Relaxed structures from a DFT study of Si on C's site at the triple Shockley stacking fault (5,3) on (0001) in SiC (P63mc); 4H polytype

They can include metastable forms, forms that only their symmetry keeps from distorting, and reference structures, such as a clean host or a free molecule. Many lattices were held, and may come from another functional. Learned potentials proposed many of the starting structures, and made any amorphous part.

A periodic cell with the fault and a point defect at one site (143 C and 145 Si atoms), relaxed in r2SCAN:
288
Lattice="9.2277 -5.3276 0 0 10.6552 0 -1.538 -0.8879 30.1988" pbc="T T T"
Si 4.613 -2.664 0.001
Si 7.689 -2.664 0.001
Si -0.001 -0.001 0.002
Si 3.075 0 0.001
Si 6.151 -0.001 0
Si 1.537 2.664 0.001
Si 4.613 2.663 0.001
Si 7.689 2.663 0.001
Si -0.001 5.327 0.001
Si 3.075 5.327 0
Si 6.151 5.327 0.001
Si 1.537 7.991 0.001
C 4.613 -2.664 1.89
C 7.689 -2.664 1.891
C -0.001 0 1.892
C 3.076 0 1.891
C 6.151 0 1.888
C 1.538 2.664 1.891
C 4.614 2.664 1.89
C 7.689 2.663 1.891
C -0.001 5.327 1.89
C 3.075 5.327 1.888
C 6.151 5.328 1.891
C 1.537 7.99 1.891
Si 6.15 -3.552 2.513
Si 1.538 -0.889 2.513
Si 4.615 -0.888 2.512
Si 7.688 -0.887 2.512
Si -0.001 1.776 2.513
Si 3.076 1.776 2.513
Si 6.151 1.774 2.512
Si 1.539 4.44 2.512
Si 4.611 4.44 2.512
Si 7.688 4.439 2.513
Si -0.001 7.102 2.513
Si 3.075 7.101 2.512
C 6.149 -3.552 4.397
C 1.539 -0.89 4.396
C 4.616 -0.888 4.394
C 7.686 -0.886 4.394
C -0.001 1.778 4.396
C 3.076 1.776 4.397
C 6.149 1.772 4.394
C 1.539 4.441 4.394
C 4.609 4.44 4.394
C 7.686 4.438 4.396
C -0.001 7.101 4.397
C 3.075 7.1 4.394
Si 7.686 -4.439 5.023
Si 3.082 -1.781 5.018
Si 6.152 -1.776 5.029
Si 1.539 0.888 5.023
Si 4.612 0.886 5.029
Si 7.687 0.888 5.029
Si 6.142 3.546 5.018
Si -0.001 3.56 5.018
Si 3.073 3.551 5.029
Si 1.538 6.216 5.029
Si 4.612 6.213 5.029
Si -0.002 8.876 5.023
C 7.687 -4.44 6.912
C 3.091 -1.787 6.9
C 6.154 -1.777 6.923
C 1.538 0.888 6.912
C 4.61 0.883 6.923
C 7.686 0.89 6.923
C 6.133 3.541 6.9
C -0.002 3.571 6.9
C 3.07 3.55 6.923
C 1.538 6.218 6.923
C 4.614 6.211 6.923
C -0.002 8.877 6.912
Si 6.152 -3.554 7.548
Si 1.56 -0.903 7.507
Si 4.616 -0.892 7.547
Si 7.689 -0.884 7.547
Si -0.002 1.802 7.507
Si 3.073 1.774 7.548
Si 6.145 1.774 7.547
Si 1.535 4.443 7.547
Si 4.609 4.435 7.547
Si 7.664 4.425 7.507
Si -0.002 7.104 7.548
Si 3.079 7.101 7.547
C 6.151 -3.553 9.44
C 1.576 -0.911 9.374
C 4.617 -0.892 9.436
C 7.689 -0.884 9.436
C -0.001 1.82 9.374
C 3.074 1.775 9.44
C 6.146 1.773 9.436
C 1.536 4.443 9.437
C 4.609 4.436 9.436
C 7.65 4.416 9.374
C -0.001 7.103 9.439
C 3.079 7.101 9.437
Si -0.001 -0.001 9.808
Si 4.613 -2.664 10.071
Si 7.685 -2.659 10.064
Si 3.082 0 10.064
Si 6.151 -0.001 10.068
Si 1.541 2.668 10.064
Si 4.613 2.663 10.071
Si 7.686 2.656 10.064
Si -0.001 5.326 10.071
Si 3.075 5.327 10.068
Si 6.144 5.328 10.064
Si 1.539 7.984 10.064
C 4.608 -2.661 11.963
C 7.652 -2.601 11.962
Si 0 0 11.957
C 3.149 0.001 11.962
C 6.152 0 11.959
C 7.654 2.599 11.962
C 1.576 2.726 11.962
C 4.62 2.667 11.963
C 0 5.32 11.963
C 3.076 5.327 11.959
C 6.079 5.329 11.962
C 1.573 7.927 11.962
Si 3.076 -1.776 12.595
Si 6.125 -1.747 12.593
Si 7.677 0.85 12.593
Si 4.652 0.896 12.593
Si 0 3.551 12.595
Si 3.102 3.581 12.592
Si 6.152 3.552 12.595
Si 1.55 6.178 12.593
Si 4.575 6.223 12.593
Si 7.481 -4.319 12.682
Si 1.747 1.008 12.682
Si 0 8.638 12.682
C 3.073 -1.774 14.485
C 6.142 -1.772 14.489
C 4.623 0.895 14.489
C 7.692 0.877 14.489
C 0.001 3.548 14.485
C 3.087 3.556 14.489
C 6.156 3.554 14.485
C 1.537 6.205 14.489
C 4.606 6.223 14.489
C 7.651 -4.417 14.551
C 1.578 0.911 14.551
C 0.001 8.834 14.551
Si 1.542 -0.89 15.123
Si 4.61 -0.881 15.117
Si 7.687 -0.895 15.116
Si 0.001 1.78 15.122
Si 6.16 1.776 15.116
Si 1.542 4.433 15.116
Si 4.619 4.446 15.116
Si 7.687 4.438 15.123
Si 3.069 7.104 15.117
Si 6.126 -3.536 15.153
Si 3.103 1.792 15.153
Si 0.001 7.073 15.153
C 6.138 -3.543 17.028
C 1.54 -0.888 17.009
C 4.612 -0.885 17.005
C 7.69 -0.892 17.005
C 0.002 1.777 17.009
C 3.093 1.785 17.027
C 6.158 1.778 17.005
C 1.54 4.436 17.005
C 4.619 4.443 17.005
C 7.69 4.44 17.01
C 0.001 7.087 17.027
C 3.073 7.105 17.005
Si 4.605 -2.658 17.646
Si 7.688 -2.664 17.641
Si 0.001 0 17.637
Si 3.078 0.004 17.641
Si 6.153 0 17.635
Si 1.543 2.664 17.64
Si 4.625 2.67 17.646
Si 7.693 2.662 17.641
Si 0.001 5.317 17.646
Si 3.077 5.328 17.635
Si 6.152 5.331 17.641
Si 1.537 7.99 17.641
C 4.61 -2.661 19.534
C 7.69 -2.664 19.53
C 0.001 0 19.528
C 3.077 0.001 19.53
C 6.153 0 19.527
C 1.54 2.664 19.53
C 4.62 2.667 19.534
C 7.691 2.664 19.53
C 0.001 5.322 19.534
C 3.077 5.328 19.527
C 6.153 5.329 19.53
C 1.538 7.991 19.53
Si 6.151 -3.55 20.152
Si 1.539 -0.888 20.152
Si 4.614 -0.886 20.154
Si 7.69 -0.89 20.154
Si 0.001 1.776 20.152
Si 3.079 1.777 20.152
Si 6.155 1.776 20.154
Si 1.54 4.438 20.154
Si 4.616 4.441 20.154
Si 7.691 4.44 20.152
Si 0.001 7.101 20.152
Si 3.075 7.104 20.154
C 6.151 -3.552 22.037
C 1.538 -0.888 22.036
C 4.614 -0.887 22.038
C 7.689 -0.889 22.038
C 0 1.775 22.036
C 3.076 1.776 22.037
C 6.152 1.775 22.038
C 1.539 4.439 22.038
C 4.614 4.44 22.038
C 7.69 4.439 22.036
C 0 7.102 22.037
C 3.075 7.103 22.038
Si 7.689 -4.44 22.661
Si 3.075 -1.776 22.661
Si 6.151 -1.776 22.662
Si 1.538 0.888 22.661
Si 4.614 0.888 22.662
Si 7.69 0.887 22.662
Si 0 3.551 22.661
Si 3.076 3.552 22.662
Si 6.152 3.552 22.661
Si 1.538 6.215 22.662
Si 4.613 6.215 22.662
Si 0 8.879 22.661
C 7.689 -4.44 24.545
C 3.075 -1.777 24.545
C 6.151 -1.776 24.546
C 1.537 0.887 24.545
C 4.613 0.887 24.546
C 7.689 0.887 24.546
C -0.001 3.551 24.545
C 3.075 3.551 24.546
C 6.151 3.551 24.545
C 1.537 6.215 24.546
C 4.613 6.215 24.546
C -0.001 8.879 24.545
Si 4.613 -2.664 25.175
Si 7.689 -2.664 25.175
Si -0.001 0 25.174
Si 3.075 -0.001 25.174
Si 6.151 0 25.175
Si 1.537 2.663 25.174
Si 4.613 2.663 25.175
Si 7.689 2.663 25.175
Si -0.001 5.327 25.174
Si 3.075 5.327 25.175
Si 6.151 5.327 25.174
Si 1.537 7.991 25.175
C 4.613 -2.664 27.064
C 7.689 -2.665 27.064
C -0.001 -0.001 27.065
C 3.075 -0.001 27.064
C 6.151 -0.001 27.065
C 1.537 2.663 27.064
C 4.613 2.663 27.064
C 7.689 2.663 27.064
C -0.001 5.327 27.064
C 3.075 5.327 27.065
C 6.151 5.327 27.064
C 1.537 7.991 27.064
Si 7.689 -4.44 27.687
Si 3.075 -1.777 27.686
Si 6.151 -1.777 27.687
Si 1.537 0.887 27.686
Si 4.613 0.887 27.687
Si 7.689 0.887 27.687
Si -0.001 3.551 27.686
Si 3.075 3.551 27.687
Si 6.151 3.551 27.687
Si 1.537 6.215 27.687
Si 4.613 6.215 27.687
Si -0.001 8.879 27.687
C 7.689 -4.44 29.571
C 3.075 -1.776 29.57
C 6.151 -1.776 29.57
C 1.537 0.887 29.57
C 4.613 0.888 29.57
C 7.689 0.887 29.57
C -0.001 3.551 29.57
C 3.075 3.551 29.57
C 6.151 3.551 29.571
C 1.537 6.215 29.57
C 4.613 6.215 29.57
C -0.001 8.879 29.571

A periodic cell with the fault and a point defect at one site (143 C and 145 Si atoms), relaxed in r2SCAN:
288
Lattice="9.2277 -5.3276 0 0 10.6552 0 -1.538 -0.8879 30.1988" pbc="T T T"
Si 7.651 -2.658 0.011
Si 0.002 0.001 0.02
Si 6.151 0.001 0.02
Si 9.204 0.032 0.011
Si 7.73 2.67 0.011
Si 3.077 5.326 0.02
Si 6.177 5.36 0.011
Si 1.524 7.955 0.011
Si 4.63 7.955 0.011
Si 3.077 -0.237 0.096
Si 1.333 2.783 0.096
Si 4.821 2.783 0.097
C 4.617 -2.672 1.911
C 7.682 -2.66 1.911
C 0.008 0.005 1.918
C 6.147 0.005 1.918
C 7.701 2.668 1.911
C -0.006 5.335 1.911
C 3.077 5.322 1.918
C 6.161 5.335 1.911
C 1.538 7.983 1.911
C 3.077 -0.044 1.967
C 1.5 2.687 1.967
C 4.655 2.687 1.968
Si 6.153 -3.551 2.543
Si 7.688 -0.885 2.538
Si 3.078 1.777 2.517
Si 7.695 4.443 2.538
Si 0.002 7.105 2.543
Si 3.077 7.1 2.538
Si 1.531 -0.903 2.562
Si 4.624 -0.903 2.561
Si -0.017 1.778 2.562
Si 6.172 1.778 2.562
Si 1.529 4.456 2.562
Si 4.625 4.456 2.561
C 6.154 -3.551 4.43
C 1.532 -0.893 4.44
C 4.623 -0.893 4.439
C 7.693 -0.887 4.426
C -0.007 1.773 4.44
C 3.078 1.777 4.415
C 6.162 1.773 4.44
C 1.538 4.45 4.44
C 4.617 4.45 4.44
C 7.69 4.44 4.426
C 0.002 7.104 4.43
C 3.078 7.106 4.426
Si 7.687 -4.442 5.066
Si 3.078 -1.776 5.062
Si 6.158 -1.777 5.065
Si 1.539 0.888 5.056
Si 4.616 0.888 5.056
Si 7.696 0.886 5.065
Si 0.001 3.553 5.062
Si 3.077 3.553 5.056
Si 6.154 3.553 5.062
Si 1.54 6.222 5.065
Si 4.615 6.222 5.065
Si -0.004 8.878 5.066
C 1.539 0.888 6.948
C 4.614 0.888 6.948
C 3.077 3.552 6.948
C 7.688 -4.441 6.954
C 3.077 -1.776 6.951
C 6.156 -1.776 6.954
C 7.693 0.886 6.954
C 0.001 3.552 6.951
C 6.153 3.552 6.951
C 1.539 6.219 6.954
C 4.614 6.219 6.954
C -0.002 8.879 6.954
Si 6.152 -3.551 7.577
Si 1.538 -0.887 7.573
Si 4.615 -0.887 7.573
Si 7.692 -0.888 7.577
Si 0.001 1.776 7.573
Si 3.077 1.776 7.572
Si 6.153 1.776 7.573
Si 1.539 4.441 7.573
Si 4.614 4.441 7.573
Si 7.689 4.439 7.577
Si 0.001 7.104 7.577
Si 3.077 7.106 7.577
C 6.152 -3.552 9.46
C 1.538 -0.888 9.458
C 4.614 -0.888 9.458
C 7.691 -0.888 9.46
C 0 1.776 9.458
C 3.076 1.776 9.456
C 6.152 1.776 9.457
C 1.538 4.44 9.458
C 4.614 4.44 9.457
C 7.69 4.44 9.46
C 0 7.104 9.46
C 3.076 7.104 9.46
Si 4.614 -2.664 10.084
Si 7.69 -2.664 10.084
Si 0 0 10.083
Si 3.076 0 10.082
Si 6.152 0 10.083
Si 1.539 2.664 10.082
Si 4.614 2.664 10.082
Si 7.69 2.664 10.084
Si 0.001 5.328 10.084
Si 3.076 5.328 10.083
Si 6.152 5.328 10.084
Si 1.538 7.992 10.084
C 4.614 -2.664 11.968
C 7.69 -2.664 11.968
C 0.001 0 11.968
C 3.076 0 11.967
C 6.152 0 11.968
C 1.538 2.664 11.967
C 4.614 2.664 11.967
C 7.69 2.664 11.968
C 0.001 5.328 11.968
C 3.076 5.328 11.968
C 6.152 5.328 11.968
C 1.538 7.992 11.968
Si 7.69 -4.439 12.593
Si 3.076 -1.776 12.592
Si 6.152 -1.776 12.593
Si 1.539 0.888 12.592
Si 4.614 0.888 12.592
Si 7.69 0.888 12.592
Si 0.001 3.552 12.592
Si 3.076 3.552 12.592
Si 6.152 3.552 12.592
Si 1.538 6.216 12.593
Si 4.614 6.216 12.592
Si 0 8.88 12.593
C 7.69 -4.439 14.477
C 3.076 -1.776 14.477
C 6.152 -1.776 14.477
C 1.538 0.888 14.477
C 4.614 0.888 14.477
C 7.69 0.888 14.477
C 0 3.552 14.477
C 3.076 3.552 14.477
C 6.152 3.552 14.477
C 1.538 6.216 14.477
C 4.614 6.216 14.477
C 0 8.88 14.477
Si 6.152 -3.552 15.101
Si 1.538 -0.888 15.101
Si 4.614 -0.888 15.101
Si 7.69 -0.888 15.101
Si 0 1.776 15.101
Si 3.076 1.776 15.101
Si 6.152 1.776 15.101
Si 1.538 4.44 15.101
Si 4.614 4.44 15.101
Si 7.69 4.44 15.101
Si 0 7.104 15.101
Si 3.076 7.104 15.101
C 6.152 -3.551 16.985
C 1.538 -0.888 16.985
C 4.614 -0.888 16.984
C 7.69 -0.888 16.985
C 0 1.776 16.985
C 3.076 1.776 16.985
C 6.152 1.776 16.984
C 1.538 4.44 16.985
C 4.614 4.44 16.984
C 7.69 4.44 16.985
C 0 7.104 16.985
C 3.076 7.103 16.985
Si 4.613 -2.664 17.614
Si 7.69 -2.663 17.614
Si 0 0 17.614
Si 3.076 0 17.614
Si 6.151 0.001 17.614
Si 1.538 2.664 17.614
Si 4.614 2.664 17.614
Si 7.69 2.664 17.614
Si 0 5.327 17.614
Si 3.076 5.327 17.614
Si 6.152 5.328 17.614
Si 1.538 7.991 17.614
C 4.612 -2.664 19.503
C 7.688 -2.664 19.504
C -0.001 0 19.504
C 3.075 0 19.504
C 6.15 0.001 19.503
C 1.537 2.663 19.504
C 4.614 2.664 19.504
C 7.69 2.664 19.503
C -0.001 5.326 19.503
C 3.076 5.326 19.503
C 6.152 5.328 19.503
C 1.537 7.99 19.504
Si 6.149 -3.551 20.126
Si 1.537 -0.889 20.126
Si 4.613 -0.888 20.126
Si 7.687 -0.887 20.125
Si -0.001 1.776 20.126
Si 3.075 1.776 20.126
Si 6.153 1.777 20.125
Si 1.537 4.439 20.126
Si 4.615 4.44 20.125
Si 7.689 4.439 20.126
Si -0.001 7.101 20.126
Si 3.075 7.101 20.125
C 6.147 -3.55 22.009
C 1.537 -0.89 22.01
C 4.612 -0.888 22.011
C 7.685 -0.887 22.009
C -0.003 1.776 22.01
C 3.076 1.776 22.01
C 6.154 1.778 22.009
C 1.537 4.438 22.011
C 4.617 4.441 22.009
C 7.689 4.439 22.011
C -0.001 7.098 22.009
C 3.074 7.098 22.009
Si 7.683 -4.437 22.63
Si 3.075 -1.783 22.63
Si 6.149 -1.776 22.639
Si 1.537 0.887 22.633
Si 4.618 0.891 22.63
Si 7.689 0.887 22.638
Si -0.007 3.554 22.63
Si 3.08 3.554 22.63
Si 6.152 3.552 22.639
Si 1.537 6.213 22.639
Si 4.613 6.215 22.638
Si -0.001 8.872 22.63
C 7.678 -4.435 24.51
C 3.077 -1.789 24.51
C 6.151 -1.776 24.527
C 1.537 0.888 24.522
C 4.625 0.893 24.51
C 7.689 0.888 24.526
C -0.01 3.559 24.51
C 3.085 3.559 24.51
C 6.152 3.552 24.527
C 1.537 6.214 24.527
C 4.613 6.215 24.526
C -0.002 8.867 24.51
Si -0.026 -0.015 25.117
Si 3.101 -0.015 25.117
Si 1.538 2.693 25.117
Si 4.615 -2.666 25.159
Si 7.689 -2.664 25.156
Si 6.154 -0.001 25.159
Si 4.614 2.664 25.155
Si 7.688 2.661 25.159
Si -0.001 5.33 25.159
Si 3.077 5.33 25.159
Si 6.149 5.327 25.159
Si 1.538 7.99 25.156
C -0.04 -0.023 26.989
C 3.116 -0.023 26.989
C 1.538 2.71 26.989
C 4.617 -2.666 27.053
C 7.69 -2.664 27.055
C 6.156 -0.001 27.053
C 4.614 2.664 27.054
C 7.687 2.661 27.053
C -0.001 5.331 27.053
C 3.077 5.331 27.053
C 6.148 5.327 27.053
C 1.538 7.991 27.055
Si 1.538 0.888 27.406
Si 7.683 -4.438 27.68
Si 3.078 -1.782 27.679
Si 6.15 -1.775 27.686
Si 4.621 0.889 27.679
Si 7.69 0.888 27.682
Si -0.004 3.557 27.68
Si 3.081 3.557 27.679
Si 6.154 3.553 27.686
Si 1.538 6.213 27.686
Si 4.614 6.216 27.682
Si -0.002 8.873 27.68
C 7.617 -4.439 29.576
C 3.112 -1.839 29.576
C 6.146 -1.772 29.578
Si 1.539 0.889 29.554
C 4.688 0.889 29.575
C 7.691 0.889 29.569
C -0.037 3.615 29.576
C 3.114 3.615 29.576
C 6.159 3.556 29.578
C 1.539 6.208 29.578
C 4.615 6.216 29.569
C -0.035 8.816 29.576

A periodic cell with the fault and a point defect at one site (143 C and 145 Si atoms), relaxed in r2SCAN:
288
Lattice="9.2277 -5.3276 0 0 10.6552 0 -1.538 -0.8879 30.1988" pbc="T T T"
Si 4.621 -2.666 0.004
Si 6.153 0.001 0
Si 4.61 2.662 0.004
Si 0.001 5.335 0.004
Si 3.077 5.329 0
C 4.625 -2.668 1.901
C 7.661 -2.596 1.9
Si 0.001 0.001 1.903
C 3.15 -0.007 1.899
C 6.153 0.001 1.897
C 7.648 2.605 1.9
C 1.569 2.732 1.899
C 4.605 2.659 1.901
C 0.002 5.34 1.902
C 3.077 5.329 1.897
C 6.08 5.321 1.9
C 1.582 7.933 1.9
Si 6.159 -3.554 2.528
Si 4.655 -0.898 2.53
Si 7.681 -0.847 2.53
Si 6.123 1.748 2.53
Si 3.072 1.774 2.528
Si 4.575 4.429 2.53
Si 1.55 4.481 2.53
Si 0.001 7.111 2.528
Si 3.107 7.076 2.53
Si 1.748 -1.007 2.623
Si 0.002 2.018 2.623
Si 7.482 4.32 2.623
C 6.157 -3.553 4.419
C 4.624 -0.894 4.424
C 7.693 -0.876 4.425
C 3.073 1.774 4.419
C 6.142 1.772 4.425
C 4.606 4.433 4.425
C 1.537 4.452 4.425
C 0.001 7.109 4.419
C 3.088 7.1 4.424
C 1.579 -0.91 4.488
C 0.001 1.822 4.488
C 7.651 4.417 4.488
Si 7.687 -4.437 5.063
Si 3.105 -1.792 5.095
Si 6.161 -1.775 5.058
Si 1.543 0.891 5.064
Si 4.611 0.881 5.058
Si 7.686 0.896 5.058
Si 6.124 3.536 5.095
Si 0.001 3.585 5.095
Si 3.068 3.553 5.057
Si 1.544 6.223 5.058
Si 4.619 6.208 5.057
Si 0.001 8.876 5.063
C 7.69 -4.44 6.954
C 3.091 -1.784 6.974
C 6.157 -1.776 6.952
C 1.538 0.888 6.955
C 4.611 0.883 6.952
C 7.687 0.893 6.952
C 6.137 3.543 6.974
C 0 3.569 6.974
C 3.07 3.551 6.952
C 1.54 6.221 6.952
C 4.617 6.211 6.952
C 0 8.879 6.954
Si 6.154 -3.553 7.577
Si 1.541 -0.89 7.577
Si 4.621 -0.89 7.584
Si 7.688 -0.881 7.585
Si 0 1.78 7.577
Si 3.074 1.775 7.577
Si 6.146 1.771 7.584
Si 1.539 4.447 7.584
Si 4.607 4.437 7.584
Si 7.686 4.438 7.577
Si 0 7.106 7.577
Si 3.081 7.099 7.584
C 6.151 -3.552 9.462
C 1.539 -0.889 9.462
C 4.617 -0.888 9.467
C 7.687 -0.886 9.467
C 0 1.777 9.462
C 3.076 1.776 9.462
C 6.15 1.772 9.467
C 1.54 4.442 9.467
C 4.61 4.44 9.467
C 7.688 4.439 9.462
C -0.001 7.103 9.462
C 3.076 7.1 9.467
Si 4.614 -2.665 10.09
Si 7.689 -2.664 10.088
Si 0 0 10.086
Si 3.076 0 10.088
Si 6.151 0 10.095
Si 1.538 2.664 10.088
Si 4.613 2.663 10.09
Si 7.689 2.663 10.088
Si 0 5.328 10.09
Si 3.075 5.327 10.095
Si 6.151 5.327 10.088
Si 1.538 7.991 10.088
C 4.614 -2.664 11.974
C 7.689 -2.664 11.973
C 0 0 11.971
C 3.076 0 11.973
C 6.152 0 11.977
C 1.538 2.664 11.973
C 4.613 2.663 11.974
C 7.69 2.663 11.973
C 0 5.328 11.974
C 3.075 5.327 11.977
C 6.151 5.328 11.973
C 1.538 7.991 11.973
Si 7.69 -4.44 12.597
Si 3.076 -1.776 12.598
Si 6.152 -1.776 12.599
Si 1.538 0.888 12.597
Si 4.614 0.888 12.599
Si 7.69 0.888 12.599
Si 0 3.551 12.598
Si 3.076 3.551 12.599
Si 6.152 3.552 12.598
Si 1.538 6.216 12.599
Si 4.614 6.215 12.599
Si 0 8.88 12.597
C 7.69 -4.439 14.482
C 3.076 -1.776 14.482
C 6.152 -1.776 14.484
C 1.538 0.888 14.482
C 4.614 0.888 14.483
C 7.69 0.888 14.483
C 0 3.552 14.483
C 3.076 3.552 14.483
C 6.152 3.552 14.483
C 1.538 6.216 14.484
C 4.614 6.216 14.483
C 0 8.88 14.482
Si 6.152 -3.552 15.107
Si 1.538 -0.888 15.106
Si 4.614 -0.888 15.107
Si 7.69 -0.888 15.107
Si 0 1.776 15.106
Si 3.076 1.776 15.107
Si 6.152 1.776 15.107
Si 1.538 4.439 15.107
Si 4.614 4.44 15.107
Si 7.69 4.44 15.106
Si 0 7.104 15.107
Si 3.076 7.104 15.107
C 6.152 -3.552 16.991
C 1.538 -0.888 16.99
C 4.614 -0.888 16.991
C 7.69 -0.888 16.991
C 0 1.776 16.99
C 3.076 1.776 16.99
C 6.152 1.776 16.991
C 1.538 4.44 16.991
C 4.614 4.44 16.991
C 7.69 4.44 16.99
C 0 7.104 16.991
C 3.076 7.104 16.991
Si 4.614 -2.664 17.62
Si 7.69 -2.664 17.62
Si 0 0 17.62
Si 3.076 0 17.619
Si 6.152 0 17.62
Si 1.538 2.664 17.619
Si 4.614 2.664 17.62
Si 7.69 2.664 17.62
Si 0 5.328 17.62
Si 3.076 5.328 17.62
Si 6.152 5.328 17.62
Si 1.538 7.992 17.62
C 4.614 -2.664 19.509
C 7.69 -2.664 19.509
C 0 0 19.509
C 3.076 0 19.508
C 6.152 0 19.509
C 1.538 2.664 19.508
C 4.614 2.664 19.509
C 7.69 2.664 19.509
C 0 5.328 19.509
C 3.076 5.328 19.509
C 6.152 5.328 19.509
C 1.538 7.992 19.509
Si 6.152 -3.551 20.132
Si 1.538 -0.888 20.132
Si 4.614 -0.888 20.131
Si 7.69 -0.888 20.132
Si 0 1.776 20.132
Si 3.076 1.776 20.131
Si 6.152 1.776 20.132
Si 1.538 4.44 20.131
Si 4.614 4.44 20.132
Si 7.69 4.44 20.132
Si 0 7.103 20.132
Si 3.076 7.104 20.132
C 6.151 -3.551 22.016
C 1.538 -0.888 22.015
C 4.613 -0.888 22.013
C 7.689 -0.888 22.015
C 0 1.776 22.016
C 3.076 1.776 22.015
C 6.151 1.775 22.016
C 1.538 4.44 22.013
C 4.613 4.44 22.016
C 7.689 4.44 22.016
C 0 7.103 22.016
C 3.075 7.104 22.015
Si 7.69 -4.439 22.64
Si 3.077 -1.775 22.639
Si 6.15 -1.775 22.639
Si 1.539 0.888 22.64
Si 4.613 0.886 22.639
Si 7.689 0.887 22.641
Si 0.001 3.553 22.639
Si 3.074 3.552 22.639
Si 6.151 3.551 22.64
Si 1.538 6.214 22.639
Si 4.613 6.216 22.64
Si 0.001 8.879 22.639
C 7.69 -4.436 24.523
C 3.08 -1.775 24.523
C 6.15 -1.772 24.523
C 1.54 0.889 24.524
C 4.613 0.885 24.523
C 7.69 0.886 24.524
C 0.003 3.555 24.523
C 3.072 3.553 24.523
C 6.149 3.55 24.523
C 1.54 6.212 24.523
C 4.613 6.217 24.524
C 0.003 8.878 24.523
Si 7.69 -2.654 25.146
Si 0.003 0.002 25.149
Si 4.606 2.659 25.146
Si 7.69 2.662 25.149
Si 6.15 5.329 25.149
Si 1.547 7.987 25.146
Si 4.616 -2.663 25.158
Si 3.075 -0.001 25.158
Si 6.151 0.002 25.158
Si 1.537 2.664 25.158
Si 0.001 5.33 25.158
Si 3.077 5.327 25.158
C 7.691 -2.643 27.028
C 0.002 0.001 27.037
C 4.597 2.655 27.028
C 7.691 2.663 27.037
C 6.152 5.329 27.037
C 1.557 7.982 27.027
C 4.62 -2.664 27.052
C 3.074 -0.003 27.052
C 6.151 0.006 27.052
C 1.534 2.664 27.052
C 0.003 5.333 27.052
C 3.081 5.325 27.052
Si 7.691 -4.413 27.632
Si 6.13 3.54 27.632
Si 0.024 8.867 27.632
Si 3.081 -1.78 27.674
Si 6.155 -1.769 27.674
Si 1.535 0.886 27.678
Si 4.609 0.887 27.674
Si 7.691 0.893 27.678
Si 3.073 3.548 27.674
Si -0.001 3.559 27.674
Si 1.545 6.215 27.674
Si 4.619 6.214 27.678
C 7.691 -4.396 29.496
C 6.116 3.531 29.496
C 0.039 8.859 29.496
C 3.083 -1.78 29.563
C 6.156 -1.767 29.563
C 1.533 0.885 29.573
C 4.608 0.887 29.563
C 7.691 0.896 29.573
C 3.072 3.547 29.563
C 0 3.561 29.563
C 1.547 6.215 29.563
C 4.622 6.213 29.573
Si 7.691 4.44 29.94
Si 6.159 -3.541 30.196
Si 1.545 -0.896 30.195
Si -0.004 1.786 30.195
Si 6.142 1.777 30.195
Si 4.61 4.431 30.196
Si 0.012 7.105 30.195
